Relaxed structures from a DFT study of H2O adsorbed on hydroxylated hexagonal La2O3(0001), with 10.0 OH per nm²

They can include metastable forms and reference structures, such as a clean host or a free molecule. Learned potentials proposed many of the starting structures, and made any amorphous part.

A slab (H14La36O61), relaxed in r2SCAN+rVV10 with the first 45 atoms held:
111
Lattice="11.7859 0 0 -5.893 10.2069 0 0 0 29" pbc="T T F"
O 1.963 1.134 5
O 5.891 1.134 5
O 9.82 1.134 5
O -0.001 4.536 5
O 3.927 4.536 5
O 7.856 4.536 5
O -1.966 7.938 5
O 1.963 7.938 5
O 5.891 7.938 5
La -0.001 2.267 5.603
La 3.928 2.267 5.603
La 7.856 2.267 5.603
La -1.965 5.67 5.603
La 1.963 5.67 5.603
La 5.892 5.67 5.603
La -3.93 9.072 5.603
La -0.001 9.072 5.603
La 3.928 9.072 5.603
O 3.926 0 7.106
O 7.855 0 7.106
O 11.784 0 7.106
O 1.962 3.402 7.106
O 5.891 3.402 7.106
O 9.82 3.402 7.106
O -0.002 6.805 7.106
O 3.926 6.805 7.106
O 7.855 6.805 7.106
La 1.96 1.131 8.585
La 5.888 1.131 8.585
La 9.817 1.131 8.585
La -0.005 4.533 8.585
La 3.924 4.533 8.585
La 7.853 4.533 8.585
La -1.969 7.936 8.585
La 1.96 7.936 8.585
La 5.888 7.936 8.585
O -0.004 2.265 9.241
O 3.924 2.265 9.241
O 7.853 2.265 9.241
O -1.968 5.668 9.241
O 1.96 5.668 9.241
O 5.889 5.668 9.241
O -3.933 9.07 9.241
O -0.004 9.07 9.241
O 3.924 9.07 9.241
O 5.882 1.048 11.016
O 1.891 1.16 11.037
O 9.888 1.175 11.048
O 5.883 7.934 10.962
O 3.97 4.571 11.104
O 7.779 4.573 11.078
O -1.913 7.881 11.122
O 1.941 7.911 11.132
O 0.004 4.557 11.25
La 3.905 2.215 11.673
La 7.858 2.224 11.691
La -2.059 5.625 11.746
La 5.885 5.778 11.727
La -3.964 9.077 11.739
La -0.002 9.073 11.661
La -0.001 2.246 11.805
La 2.041 5.649 11.752
La 3.991 9.112 11.751
O 5.843 2.793 13.201
O 6.029 9.869 13.219
O 2.486 3.174 13.326
O 9.208 3.283 13.316
O -4.036 7.146 13.302
O 4.043 7.276 13.313
O 3.646 0.143 13.41
O 8.124 0.284 13.448
H 5.881 3.662 13.676
O 0.049 8.685 14.005
O 1.74 5.806 14.142
O -1.647 5.874 14.11
O 5.85 5.2 14.234
O -0.08 2.357 14.357
La 5.893 0.798 14.743
La 1.941 1.286 14.713
La 5.899 7.813 14.721
La 8.076 4.74 14.801
La 9.651 1.46 14.888
La 3.686 4.579 14.851
La -2 8.024 14.898
La 2.099 7.988 14.921
La -0.003 4.637 15.176
O 4.161 2.261 15.709
O 7.396 2.504 15.701
O 4.226 9.38 15.684
O -4.149 9.406 15.903
O 3.898 6.578 16.256
O -3.854 6.706 16.308
O 0.072 6.888 16.277
O 1.846 3.55 16.4
O -1.945 3.745 16.361
H 7.575 2.37 16.64
H 4.048 9.338 16.629
O -1.189 9.676 16.552
O 1.492 9.788 16.57
H 4.059 2.243 16.664
H -4.075 8.808 16.655
H 0.623 9.647 16.992
H -1.928 10.087 17.007
H -0.025 7.292 17.144
H 9.579 3.316 17.181
H -3.745 6.485 17.237
H 3.874 6.648 17.213
H 8.234 0.447 17.278
H 1.95 3.501 17.353
O 8.953 1.181 17.59
H 9.364 0.87 18.4

A slab (H14La36O61), relaxed in r2SCAN+rVV10 with the first 45 atoms held:
111
Lattice="11.7859 0 0 -5.893 10.2069 0 0 0 29" pbc="T T F"
O 1.963 1.134 5
O 5.891 1.134 5
O 9.82 1.134 5
O -0.001 4.536 5
O 3.927 4.536 5
O 7.856 4.536 5
O -1.966 7.938 5
O 1.963 7.938 5
O 5.891 7.938 5
La -0.001 2.267 5.603
La 3.928 2.267 5.603
La 7.856 2.267 5.603
La -1.965 5.67 5.603
La 1.963 5.67 5.603
La 5.892 5.67 5.603
La -3.93 9.072 5.603
La -0.001 9.072 5.603
La 3.928 9.072 5.603
O 3.926 0 7.106
O 7.855 0 7.106
O 11.784 0 7.106
O 1.962 3.402 7.106
O 5.891 3.402 7.106
O 9.82 3.402 7.106
O -0.002 6.805 7.106
O 3.926 6.805 7.106
O 7.855 6.805 7.106
La 1.96 1.131 8.585
La 5.888 1.131 8.585
La 9.817 1.131 8.585
La -0.005 4.533 8.585
La 3.924 4.533 8.585
La 7.853 4.533 8.585
La -1.969 7.936 8.585
La 1.96 7.936 8.585
La 5.888 7.936 8.585
O -0.004 2.265 9.241
O 3.924 2.265 9.241
O 7.853 2.265 9.241
O -1.968 5.668 9.241
O 1.96 5.668 9.241
O 5.889 5.668 9.241
O -3.933 9.07 9.241
O -0.004 9.07 9.241
O 3.924 9.07 9.241
O 5.874 1.055 11.012
O 1.886 1.157 11.048
O 9.893 1.178 11.041
O 5.888 7.933 10.96
O 3.974 4.572 11.107
O 7.781 4.562 11.08
O -1.901 7.873 11.104
O 1.941 7.917 11.136
O -0.009 4.559 11.251
La 3.896 2.221 11.681
La 7.852 2.211 11.689
La 2.036 5.646 11.742
La 5.892 5.779 11.73
La -3.942 9.053 11.725
La -0.009 9.084 11.675
La 3.991 9.112 11.742
La -0.006 2.259 11.795
La -2.072 5.636 11.752
O 5.833 2.781 13.223
O -5.686 9.86 13.246
O 2.43 3.206 13.32
O 9.187 3.242 13.339
O -4.015 7.091 13.27
O 4.053 7.305 13.318
O 3.676 0.125 13.357
O 8.163 0.228 13.399
H 5.87 3.661 13.681
O 0.043 8.7 14.025
O -1.623 5.838 14.129
O 1.725 5.85 14.107
O 5.842 5.194 14.235
O -0.108 2.35 14.38
La 1.871 1.157 14.604
La 5.924 7.782 14.744
La 5.84 0.802 14.788
La 3.671 4.594 14.843
La 8.072 4.718 14.801
La 9.596 1.421 14.896
La 2.119 8.029 14.865
La -1.962 7.973 14.982
La 0.031 4.612 15.128
O 3.975 2.264 15.696
O 7.355 2.536 15.743
O -4.048 9.245 15.798
O 4.494 9.515 15.83
O 3.929 6.677 16.196
O 7.973 6.518 16.34
O 0.084 6.883 16.295
O -1.861 3.576 16.39
O 1.735 9.967 16.358
H 3.847 2.236 16.65
H 3.979 9.358 16.63
O -1.137 9.705 16.574
H 7.486 2.277 16.662
O 1.989 4.174 16.723
H -4.133 9.337 16.751
H 1.059 9.824 17.033
H -0.004 7.317 17.148
H -1.842 10.152 17.05
O 1.501 1.724 17.212
H 1.671 2.732 17.175
H 3.958 6.698 17.156
H 9.608 3.735 17.283
H -3.833 6.779 17.262
H 1.946 4.881 17.374
H 0.591 1.623 17.505

A slab (H14La36O61), relaxed in r2SCAN+rVV10 with the first 45 atoms held:
111
Lattice="11.7859 0 0 -5.893 10.2069 0 0 0 29" pbc="T T F"
O 1.963 1.134 5
O 5.891 1.134 5
O 9.82 1.134 5
O -0.001 4.536 5
O 3.927 4.536 5
O 7.856 4.536 5
O -1.966 7.938 5
O 1.963 7.938 5
O 5.891 7.938 5
La -0.001 2.267 5.603
La 3.928 2.267 5.603
La 7.856 2.267 5.603
La -1.965 5.67 5.603
La 1.963 5.67 5.603
La 5.892 5.67 5.603
La -3.93 9.072 5.603
La -0.001 9.072 5.603
La 3.928 9.072 5.603
O 3.926 0 7.106
O 7.855 0 7.106
O 11.784 0 7.106
O 1.962 3.402 7.106
O 5.891 3.402 7.106
O 9.82 3.402 7.106
O -0.002 6.805 7.106
O 3.926 6.805 7.106
O 7.855 6.805 7.106
La 1.96 1.131 8.585
La 5.888 1.131 8.585
La 9.817 1.131 8.585
La -0.005 4.533 8.585
La 3.924 4.533 8.585
La 7.853 4.533 8.585
La -1.969 7.936 8.585
La 1.96 7.936 8.585
La 5.888 7.936 8.585
O -0.004 2.265 9.241
O 3.924 2.265 9.241
O 7.853 2.265 9.241
O -1.968 5.668 9.241
O 1.96 5.668 9.241
O 5.889 5.668 9.241
O -3.933 9.07 9.241
O -0.004 9.07 9.241
O 3.924 9.07 9.241
O 5.891 1.037 11.013
O 1.894 1.168 11.046
O 9.88 1.171 11.041
O 5.896 7.944 10.966
O 3.998 4.564 11.09
O 7.79 4.571 11.09
O -1.944 7.891 11.133
O 1.923 7.883 11.135
O -0.012 4.582 11.24
La 3.922 2.204 11.697
La 7.853 2.216 11.672
La 2.059 5.623 11.744
La 5.892 5.791 11.739
La -0.008 9.062 11.661
La 3.973 9.092 11.741
La -0.003 2.265 11.761
La -2.071 5.639 11.768
La -3.977 9.1 11.769
O 5.902 2.739 13.236
O 2.598 3.233 13.347
O 9.19 3.214 13.337
O -4.069 7.226 13.312
O 4.051 7.211 13.307
O 5.831 9.9 13.29
O 8.179 0.132 13.397
O 3.617 0.185 13.436
H 5.889 3.628 13.676
O -0.005 8.666 13.997
O 1.69 5.816 14.119
O 0 2.462 14.204
O 5.906 5.157 14.24
O -1.753 5.805 14.17
La 9.812 1.318 14.697
La 5.914 0.76 14.786
La 1.974 1.388 14.807
La 5.893 7.809 14.765
La 2.065 7.987 14.845
La 3.703 4.634 14.861
La 8.062 4.586 14.877
La -2.055 7.997 14.948
La -0.011 4.66 15.18
O 4.242 2.312 15.756
O 7.575 2.352 15.776
O -4.079 9.322 15.774
O 4.505 9.53 16.071
O 3.899 6.683 16.2
O 7.92 6.537 16.308
O 0.036 6.894 16.276
O 1.905 3.658 16.363
O 1.682 9.818 16.426
O -1.64 3.298 16.471
H 7.708 1.847 16.59
O -1.146 9.669 16.567
H 4.196 2.321 16.717
H -4.199 9.281 16.728
H 3.774 9.426 16.696
H 11.511 0.436 16.828
O 0.319 1.214 16.995
H -0.272 1.994 17.017
H 0.947 9.639 17.03
H 3.887 6.844 17.147
H -0.041 7.376 17.105
H -1.811 10.114 17.098
H 9.624 3.293 17.277
H 1.914 3.396 17.286
H 7.902 6.674 17.258

A slab (H14La36O61), relaxed in r2SCAN+rVV10 with the first 45 atoms held:
111
Lattice="11.7859 0 0 -5.893 10.2069 0 0 0 29" pbc="T T F"
O 1.963 1.134 5
O 5.891 1.134 5
O 9.82 1.134 5
O -0.001 4.536 5
O 3.927 4.536 5
O 7.856 4.536 5
O -1.966 7.938 5
O 1.963 7.938 5
O 5.891 7.938 5
La -0.001 2.267 5.603
La 3.928 2.267 5.603
La 7.856 2.267 5.603
La -1.965 5.67 5.603
La 1.963 5.67 5.603
La 5.892 5.67 5.603
La -3.93 9.072 5.603
La -0.001 9.072 5.603
La 3.928 9.072 5.603
O 3.926 0 7.106
O 7.855 0 7.106
O 11.784 0 7.106
O 1.962 3.402 7.106
O 5.891 3.402 7.106
O 9.82 3.402 7.106
O -0.002 6.805 7.106
O 3.926 6.805 7.106
O 7.855 6.805 7.106
La 1.96 1.131 8.585
La 5.888 1.131 8.585
La 9.817 1.131 8.585
La -0.005 4.533 8.585
La 3.924 4.533 8.585
La 7.853 4.533 8.585
La -1.969 7.936 8.585
La 1.96 7.936 8.585
La 5.888 7.936 8.585
O -0.004 2.265 9.241
O 3.924 2.265 9.241
O 7.853 2.265 9.241
O -1.968 5.668 9.241
O 1.96 5.668 9.241
O 5.889 5.668 9.241
O -3.933 9.07 9.241
O -0.004 9.07 9.241
O 3.924 9.07 9.241
O 5.88 1.04 11.009
O 1.897 1.164 11.021
O 9.879 1.192 11.042
O 5.883 7.938 10.951
O 3.983 4.559 11.113
O 7.783 4.577 11.081
O 1.942 7.904 11.134
O -1.911 7.878 11.153
O -0.007 4.559 11.26
La 3.908 2.204 11.673
La 7.843 2.224 11.692
La 2.044 5.637 11.743
La 5.886 5.79 11.734
La -3.985 9.094 11.723
La 0.013 9.068 11.674
La 3.994 9.125 11.744
La 0.002 2.235 11.806
La -2.059 5.62 11.76
O 5.823 2.735 13.238
O 6.001 9.932 13.181
O 2.47 3.154 13.305
O 9.174 3.283 13.345
O -4.043 7.183 13.31
O 4.077 7.271 13.29
O 3.601 0.09 13.427
O 8.134 0.254 13.394
H 5.912 3.615 13.682
O 0.043 8.635 14.03
O 1.762 5.783 14.113
O 5.89 5.178 14.215
O -1.652 5.889 14.171
O -0.106 2.39 14.358
La 1.908 1.315 14.727
La 5.902 0.741 14.815
La 3.718 4.541 14.823
La 5.88 7.794 14.766
La -2.125 8.087 14.766
La 9.621 1.427 14.858
La 8.087 4.731 14.855
La 2.154 7.978 14.879
La 0.028 4.641 15.172
O 4.152 2.187 15.741
O 7.405 2.506 15.725
O 4.359 9.45 15.747
O -4.143 9.408 15.859
O 3.95 6.584 16.163
O 7.912 6.703 16.298
O 1.899 3.545 16.361
O -1.899 3.645 16.402
O 1.72 9.945 16.375
O 0.539 6.792 16.524
O -1.102 9.452 16.549
H 3.845 2.3 16.646
H 7.52 2.258 16.649
H 3.898 9.364 16.591
H -4.087 8.935 16.694
H 0.022 7.506 16.924
H 1.055 9.72 17.04
H 3.682 6.486 17.088
H -1.731 9.877 17.139
H -2.07 3.596 17.346
H 1.979 3.918 17.252
H 7.94 6.642 17.257
H 1.492 6.173 17.684
O 2.154 5.715 18.296
H 1.878 5.935 19.188
